Relaxed surfaces of CaBa3Al8O16 (P-31m)

Miller indices refer to the conventional cell with roughly a = 5.2 Å, c = 15.9 Å. A slab's termination, or an adsorbate's site, needn't be the most stable one. Unless it was free, the lattice is the bulk crystal's, which may come from another functional.

A (0001) slab with F added as an adsorbate (16 Al, 6 Ba, 2 Ca, 1 F and 32 O atoms, net moment 1 μB), relaxed in r2SCAN with the first 45 atoms held:
57
Lattice="5.2651 0 0 0 9.1194 0 0 0 31.6638" pbc="T T F"
Ba 0.037 0 7.045
O 2.036 0 8.444
O 1.615 2.789 8.508
O 1.615 6.33 8.508
O 4.312 1.639 8.556
O 4.312 7.48 8.556
O 4.528 4.56 8.651
Al 2.635 1.538 9.092
Al 0.001 3.057 9.076
Al 0.001 6.063 9.076
Al 2.635 7.581 9.092
Ba 2.636 4.56 10.659
O 2.638 1.485 10.829
O 0.005 2.99 10.831
O 0.005 6.13 10.831
O 2.638 7.635 10.829
Ba 5.251 0 10.914
Al 2.633 1.523 12.585
Al 0.002 3.041 12.574
Al 0.002 6.079 12.574
Al 2.633 7.596 12.585
O 3.4 0 13.084
O 0.937 1.617 13.089
O 3.571 2.935 13.075
O 0.755 4.56 13.075
O 3.571 6.184 13.075
O 0.937 7.502 13.089
Ca 2.632 4.56 14.54
Ca 0.001 0 14.624
O 1.877 0 16.088
O 4.327 1.624 16.089
O 1.695 2.943 16.075
O 4.498 4.56 16.08
O 1.695 6.177 16.075
O 4.327 7.495 16.089
Al 2.631 1.519 16.589
Al 0 3.036 16.579
Al 0 6.083 16.579
Al 2.631 7.6 16.589
Ba 2.647 4.56 18.25
O 2.628 1.57 18.333
O 5.259 3.075 18.334
O 5.259 6.045 18.334
O 2.628 7.549 18.333
Ba 5.262 0 18.505
Al 2.627 1.563 20.097
Al 5.262 3.053 20.098
Al 5.262 6.066 20.098
Al 2.628 7.558 20.097
O 3.342 0 20.426
O 0.801 4.56 20.496
O 0.968 1.694 20.553
O 3.585 2.941 20.608
O 3.585 6.18 20.608
O 0.967 7.426 20.552
Ba 2.619 4.559 22.476
F 5.177 4.561 23.145

A (0001) slab with F added as an adsorbate (16 Al, 6 Ba, 2 Ca, 1 F and 32 O atoms, net moment 1 μB), relaxed in r2SCAN with the first 45 atoms held:
57
Lattice="5.2651 0 0 0 9.1194 0 0 0 31.6638" pbc="T T F"
Ba 0.037 0 7.045
O 2.036 0 8.444
O 1.615 2.789 8.508
O 1.615 6.33 8.508
O 4.312 1.639 8.556
O 4.312 7.48 8.556
O 4.528 4.56 8.651
Al 2.635 1.538 9.092
Al 0.001 3.057 9.076
Al 0.001 6.063 9.076
Al 2.635 7.581 9.092
Ba 2.636 4.56 10.659
O 2.638 1.485 10.829
O 0.005 2.99 10.831
O 0.005 6.13 10.831
O 2.638 7.635 10.829
Ba 5.251 0 10.914
Al 2.633 1.523 12.585
Al 0.002 3.041 12.574
Al 0.002 6.079 12.574
Al 2.633 7.596 12.585
O 3.4 0 13.084
O 0.937 1.617 13.089
O 3.571 2.935 13.075
O 0.755 4.56 13.075
O 3.571 6.184 13.075
O 0.937 7.502 13.089
Ca 2.632 4.56 14.54
Ca 0.001 0 14.624
O 1.877 0 16.088
O 4.327 1.624 16.089
O 1.695 2.943 16.075
O 4.498 4.56 16.08
O 1.695 6.177 16.075
O 4.327 7.495 16.089
Al 2.631 1.519 16.589
Al 0 3.036 16.579
Al 0 6.083 16.579
Al 2.631 7.6 16.589
Ba 2.647 4.56 18.25
O 2.628 1.57 18.333
O 5.259 3.075 18.334
O 5.259 6.045 18.334
O 2.628 7.549 18.333
Ba 5.262 0 18.505
Al 0.007 3.001 20.065
Al 0.019 6.057 20.082
Al 2.647 7.59 20.101
O 1 1.628 20.422
O 3.615 2.925 20.608
O 3.6 6.156 20.584
O 1.022 7.336 20.638
O 3.39 9.068 20.613
O 0.672 4.513 20.698
Al 2.654 1.462 20.959
Ba 2.652 4.552 22.248
F 2.48 1.91 22.665

A (0001) slab (16 Al, 6 Ba, 2 Ca and 32 O atoms), relaxed in r2SCAN with the first 45 atoms held:
56
Lattice="5.2651 0 0 0 9.1194 0 0 0 31.6638" pbc="T T F"
Ba 0.037 0 7.045
O 2.036 0 8.444
O 1.615 2.789 8.508
O 1.615 6.33 8.508
O 4.312 1.639 8.556
O 4.312 7.48 8.556
O 4.528 4.56 8.651
Al 2.635 1.538 9.092
Al 0.001 3.057 9.076
Al 0.001 6.063 9.076
Al 2.635 7.581 9.092
Ba 2.636 4.56 10.659
O 2.638 1.485 10.829
O 0.005 2.99 10.831
O 0.005 6.13 10.831
O 2.638 7.635 10.829
Ba 5.251 0 10.914
Al 2.633 1.523 12.585
Al 0.002 3.041 12.574
Al 0.002 6.079 12.574
Al 2.633 7.596 12.585
O 3.4 0 13.084
O 0.937 1.617 13.089
O 3.571 2.935 13.075
O 0.755 4.56 13.075
O 3.571 6.184 13.075
O 0.937 7.502 13.089
Ca 2.632 4.56 14.54
Ca 0.001 0 14.624
O 1.877 0 16.088
O 4.327 1.624 16.089
O 1.695 2.943 16.075
O 4.498 4.56 16.08
O 1.695 6.177 16.075
O 4.327 7.495 16.089
Al 2.631 1.519 16.589
Al 0 3.036 16.579
Al 0 6.083 16.579
Al 2.631 7.6 16.589
Ba 2.647 4.56 18.25
O 2.628 1.57 18.333
O 5.259 3.075 18.334
O 5.259 6.045 18.334
O 2.628 7.549 18.333
Ba 5.262 0 18.505
Al 2.629 1.505 20.087
Al 5.26 3.023 20.072
Al 5.259 6.097 20.071
Al 2.63 7.616 20.086
O 3.362 0 20.514
O 3.581 2.924 20.606
O 3.581 6.197 20.606
O 1.016 1.774 20.658
O 0.592 4.56 20.722
O 1.016 7.347 20.657
Ba 2.592 4.559 22.12

A (0001) slab (16 Al, 6 Ba, 2 Ca and 32 O atoms), relaxed in HSE06+D4 with the first 45 atoms held:
56
Lattice="5.2651 0 0 0 9.1194 0 0 0 31.6638" pbc="T T F"
Ba 0.037 0 7.045
O 2.036 0 8.444
O 1.615 2.789 8.508
O 1.615 6.33 8.508
O 4.312 1.639 8.556
O 4.312 7.48 8.556
O 4.528 4.56 8.651
Al 2.635 1.538 9.092
Al 0.001 3.057 9.076
Al 0.001 6.063 9.076
Al 2.635 7.581 9.092
Ba 2.636 4.56 10.659
O 2.638 1.485 10.829
O 0.005 2.99 10.831
O 0.005 6.13 10.831
O 2.638 7.635 10.829
Ba 5.251 0 10.914
Al 2.633 1.523 12.585
Al 0.002 3.041 12.574
Al 0.002 6.079 12.574
Al 2.633 7.596 12.585
O 3.4 0 13.084
O 0.937 1.617 13.089
O 3.571 2.935 13.075
O 0.755 4.56 13.075
O 3.571 6.184 13.075
O 0.937 7.502 13.089
Ca 2.632 4.56 14.54
Ca 0.001 0 14.624
O 1.877 0 16.088
O 4.327 1.624 16.089
O 1.695 2.943 16.075
O 4.498 4.56 16.08
O 1.695 6.177 16.075
O 4.327 7.495 16.089
Al 2.631 1.519 16.589
Al 0 3.036 16.579
Al 0 6.083 16.579
Al 2.631 7.6 16.589
Ba 2.647 4.56 18.25
O 2.628 1.57 18.333
O 5.259 3.075 18.334
O 5.259 6.045 18.334
O 2.628 7.549 18.333
Ba 5.262 0 18.505
Al 2.634 1.503 20.079
Al 5.264 3.022 20.063
Al 5.264 6.098 20.063
Al 2.634 7.616 20.079
O 3.372 0 20.497
O 1.02 1.773 20.642
O 3.587 2.921 20.599
O 3.587 6.199 20.599
O 1.02 7.346 20.642
O 0.598 4.56 20.708
Ba 2.595 4.56 22.086

A (0001) slab with F added as an adsorbate (16 Al, 6 Ba, 2 Ca, 1 F and 32 O atoms, net moment 1 μB), relaxed in HSE06+D4 with the first 45 atoms held:
57
Lattice="5.2651 0 0 0 9.1194 0 0 0 31.6638" pbc="T T F"
Ba 0.037 0 7.045
O 2.036 0 8.444
O 1.615 2.789 8.508
O 1.615 6.33 8.508
O 4.312 1.639 8.556
O 4.312 7.48 8.556
O 4.528 4.56 8.651
Al 2.635 1.538 9.092
Al 0.001 3.057 9.076
Al 0.001 6.063 9.076
Al 2.635 7.581 9.092
Ba 2.636 4.56 10.659
O 2.638 1.485 10.829
O 0.005 2.99 10.831
O 0.005 6.13 10.831
O 2.638 7.635 10.829
Ba 5.251 0 10.914
Al 2.633 1.523 12.585
Al 0.002 3.041 12.574
Al 0.002 6.079 12.574
Al 2.633 7.596 12.585
O 3.4 0 13.084
O 0.937 1.617 13.089
O 3.571 2.935 13.075
O 0.755 4.56 13.075
O 3.571 6.184 13.075
O 0.937 7.502 13.089
Ca 2.632 4.56 14.54
Ca 0.001 0 14.624
O 1.877 0 16.088
O 4.327 1.624 16.089
O 1.695 2.943 16.075
O 4.498 4.56 16.08
O 1.695 6.177 16.075
O 4.327 7.495 16.089
Al 2.631 1.519 16.589
Al 0 3.036 16.579
Al 0 6.083 16.579
Al 2.631 7.6 16.589
Ba 2.647 4.56 18.25
O 2.628 1.57 18.333
O 5.259 3.075 18.334
O 5.259 6.045 18.334
O 2.628 7.549 18.333
Ba 5.262 0 18.505
Al 2.545 1.662 20.066
Al 5.249 3.073 20.087
Al 5.248 6.047 20.087
Al 2.545 7.459 20.066
O 3.248 0 20.302
O 0.792 4.56 20.509
O 0.917 1.691 20.568
O 3.564 2.947 20.602
O 3.564 6.174 20.603
O 0.916 7.429 20.567
Ba 2.558 4.559 22.5
F 4.957 4.561 23.245
